Relaxed surfaces of ZnBe3Te4 (P3m1)

Miller indices refer to the conventional cell with roughly a = 4.0 Å, c = 67.1 Å. A slab's termination, or an adsorbate's site, needn't be the most stable one. Unless it was free, the lattice is the bulk crystal's, which may come from another functional.

A (10-10) slab (45 Be, 60 Te and 15 Zn atoms), relaxed in r2SCAN+rVV10 with the first 40 atoms held:
120
Lattice="4.0503 0 0 0 67.1253 0 0 0 22.4446" pbc="T T F"
Zn 0 -0.004 10.638
Te 0 2.596 10.638
Zn 0 7.285 10.638
Te 0 9.887 10.638
Zn 0 14.582 10.638
Te 0 17.194 10.638
Be 0 21.255 10.638
Te 0 23.707 10.638
Be 0 27.776 10.638
Te 0 30.229 10.638
Be 0 34.297 10.638
Te 0 36.75 10.638
Be 0 40.818 10.638
Te 0 43.271 10.638
Be 0 47.34 10.638
Te 0 49.792 10.638
Be 0 53.861 10.638
Te 0 56.313 10.638
Be 0 60.382 10.638
Te 0 62.835 10.638
Zn 2.025 3.64 11.807
Te 2.025 6.242 11.807
Zn 2.025 10.931 11.807
Te 2.025 13.533 11.807
Be 2.025 17.99 11.807
Te 2.025 20.447 11.807
Be 2.025 24.516 11.807
Te 2.025 26.968 11.807
Be 2.025 31.037 11.807
Te 2.025 33.489 11.807
Be 2.025 37.558 11.807
Te 2.025 40.01 11.807
Be 2.025 44.079 11.807
Te 2.025 46.531 11.807
Be 2.025 50.6 11.807
Te 2.025 53.052 11.807
Be 2.025 57.121 11.807
Te 2.025 59.574 11.807
Be 2.025 63.635 11.807
Te 2.025 66.074 11.807
Te 2.025 2.801 6.661
Te 2.025 10.022 6.65
Te 2.025 17.317 7.045
Te 2.025 23.776 7.097
Te 2.025 30.297 7.097
Te 2.025 36.818 7.097
Te 2.025 43.339 7.097
Te 2.025 49.861 7.098
Te 2.025 56.386 7.099
Te 2.025 62.922 7.101
Zn 2.025 0.432 7.483
Zn 2.025 7.654 7.486
Zn 2.025 14.875 7.595
Be 2.025 21.565 7.745
Be 2.025 28.085 7.742
Be 2.025 34.607 7.742
Be 2.025 41.128 7.742
Be 2.025 47.65 7.742
Be 2.025 54.174 7.742
Be 2.025 60.709 7.747
Zn 0 3.481 8.131
Zn 0 10.702 8.116
Te 0 6.241 8.168
Te 0 13.45 8.189
Te 0 66.146 8.156
Be 0 17.918 8.279
Te 0 20.424 8.313
Be 0 24.45 8.293
Te 0 26.945 8.31
Be 0 30.972 8.293
Te 0 33.466 8.31
Be 0 37.493 8.293
Te 0 39.987 8.31
Be 0 44.014 8.293
Te 0 46.509 8.31
Be 0 50.537 8.293
Te 0 53.032 8.309
Be 0 57.064 8.294
Te 0 59.561 8.307
Be 0 63.621 8.28
Te 2.025 17.091 14.124
Te 2.025 23.667 14.136
Te 2.025 30.201 14.135
Te 2.025 36.726 14.135
Te 2.025 43.248 14.135
Te 2.025 49.772 14.136
Te 2.025 56.304 14.139
Be 2.025 60.357 14.148
Be 2.025 21.164 14.157
Be 2.025 27.705 14.152
Be 2.025 34.23 14.152
Be 2.025 40.753 14.152
Be 2.025 47.276 14.152
Be 2.025 53.804 14.151
Te 2.025 62.873 14.154
Te 2.025 2.593 14.287
Zn 2.025 7.105 14.319
Te 2.025 9.878 14.279
Zn 2.025 14.35 14.315
Zn 2.025 66.96 14.307
Be 0 18.249 14.687
Be 0 24.811 14.702
Be 0 31.343 14.703
Be 0 37.867 14.703
Be 0 44.389 14.703
Be 0 50.915 14.702
Be 0 57.455 14.697
Be 0 64.022 14.787
Zn 0 4.023 14.951
Zn 0 11.299 14.952
Te 0 20.467 15.337
Te 0 27.024 15.345
Te 0 33.554 15.347
Te 0 40.078 15.348
Te 0 46.6 15.347
Te 0 53.127 15.346
Te 0 59.671 15.338
Te 0 66.147 15.708
Te 0 6.399 15.774
Te 0 13.671 15.783

A (10-11) slab (45 Be, 60 Te and 15 Zn atoms), relaxed in r2SCAN+rVV10 with the first 48 atoms held:
120
Lattice="4.0503 0 0 2.0252 67.2169 0 0 0 25.7453" pbc="T T F"
Be 4.05 20.982 10.845
Te 4.05 65.862 10.848
Te 4.05 23.431 10.973
Zn 2.025 3.33 11.093
Te 2.025 5.928 11.229
Be 4.05 27.494 11.185
Te 4.05 29.943 11.313
Zn 2.025 10.611 11.474
Be 4.05 34.007 11.525
Te 2.025 13.209 11.609
Te 4.05 36.455 11.653
Be 2.025 17.66 11.842
Be 4.05 40.519 11.866
Te 2.025 20.114 11.97
Te 4.05 42.968 11.994
Be 2.025 24.177 12.183
Be 4.05 47.031 12.206
Te 2.025 26.626 12.311
Te 4.05 49.48 12.334
Be 2.025 30.69 12.523
Be 4.05 53.543 12.546
Te 2.025 33.138 12.651
Te 4.05 55.992 12.674
Be 2.025 37.202 12.863
Be 4.05 60.055 12.887
Te 2.025 39.651 12.991
Te 4.05 62.505 13.015
Be 2.025 43.714 13.203
Zn 4.05 66.786 13.238
Te 2.025 46.163 13.331
Te 2.025 2.166 13.374
Be 2.025 50.226 13.544
Zn 2.025 6.848 13.619
Te 2.025 52.675 13.672
Te 2.025 9.447 13.754
Be 2.025 56.738 13.884
Zn 2.025 14.135 13.999
Te 2.025 59.187 14.012
Te 2.025 16.744 14.136
Be 2.025 63.243 14.224
Be 2.025 20.799 14.348
Te 2.025 65.678 14.351
Te 2.025 23.248 14.476
Zn 4.05 3.146 14.596
Te 4.05 5.745 14.732
Be 2.025 27.311 14.688
Te 2.025 29.76 14.816
Zn 4.05 10.428 14.977
Te 2.025 16.625 7.379
Te 2.025 23.624 7.455
Te 2.025 30.185 7.783
Be 2.025 21.361 7.992
Be 4.05 17.553 8.126
Te 2.025 36.707 8.12
Be 2.025 27.937 8.313
Te 4.05 20.175 8.479
Te 2.025 43.221 8.459
Be 4.05 24.256 8.648
Be 2.025 34.464 8.653
Te 4.05 26.767 8.817
Te 2.025 49.734 8.8
Be 4.05 30.797 9.005
Be 2.025 40.979 8.993
Te 2.025 56.248 9.141
Te 4.05 33.295 9.158
Be 4.05 37.314 9.348
Be 2.025 47.492 9.333
Te 4.05 39.81 9.498
Te 2.025 62.765 9.477
Te 4.05 2.581 9.606
Be 4.05 43.828 9.689
Be 2.025 54.006 9.673
Te 4.05 46.323 9.838
Te 4.05 9.856 9.987
Be 4.05 50.341 10.029
Be 2.025 60.522 10.012
Te 4.05 52.836 10.178
Zn 4.05 0.143 10.255
Be 4.05 56.855 10.37
Te 4.05 59.351 10.517
Zn 4.05 7.431 10.629
Zn 4.05 14.569 10.745
Te 4.05 17.051 10.687
Be 4.05 63.361 10.707
Be 4.05 17.848 14.784
Be 2.025 33.762 15.029
Be 4.05 24.369 15.088
Te 2.025 36.256 15.146
Te 4.05 13.04 15.277
Be 4.05 30.866 15.437
Be 2.025 40.268 15.371
Te 4.05 20.02 15.52
Te 2.025 42.765 15.486
Be 2.025 46.78 15.712
Te 4.05 26.545 15.844
Be 4.05 37.366 15.768
Te 2.025 49.278 15.827
Be 4.05 43.875 16.108
Be 2.025 53.299 16.052
Te 4.05 33.039 16.199
Te 2.025 55.801 16.172
Be 4.05 50.391 16.448
Be 2.025 59.841 16.39
Te 4.05 39.539 16.534
Te 2.025 62.36 16.527
Be 4.05 56.922 16.785
Te 4.05 46.049 16.873
Zn 2.025 66.385 16.896
Te 4.05 1.949 17.017
Te 4.05 52.566 17.212
Be 4.05 63.467 17.229
Zn 4.05 6.34 17.3
Te 4.05 9.161 17.393
Te 4.05 59.102 17.545
Zn 2.025 3.303 17.79
Zn 4.05 13.024 17.832
Zn 2.025 10.416 18.286
Te 4.05 65.538 18.274
Te 2.025 5.639 18.746
Te 2.025 12.733 19.364
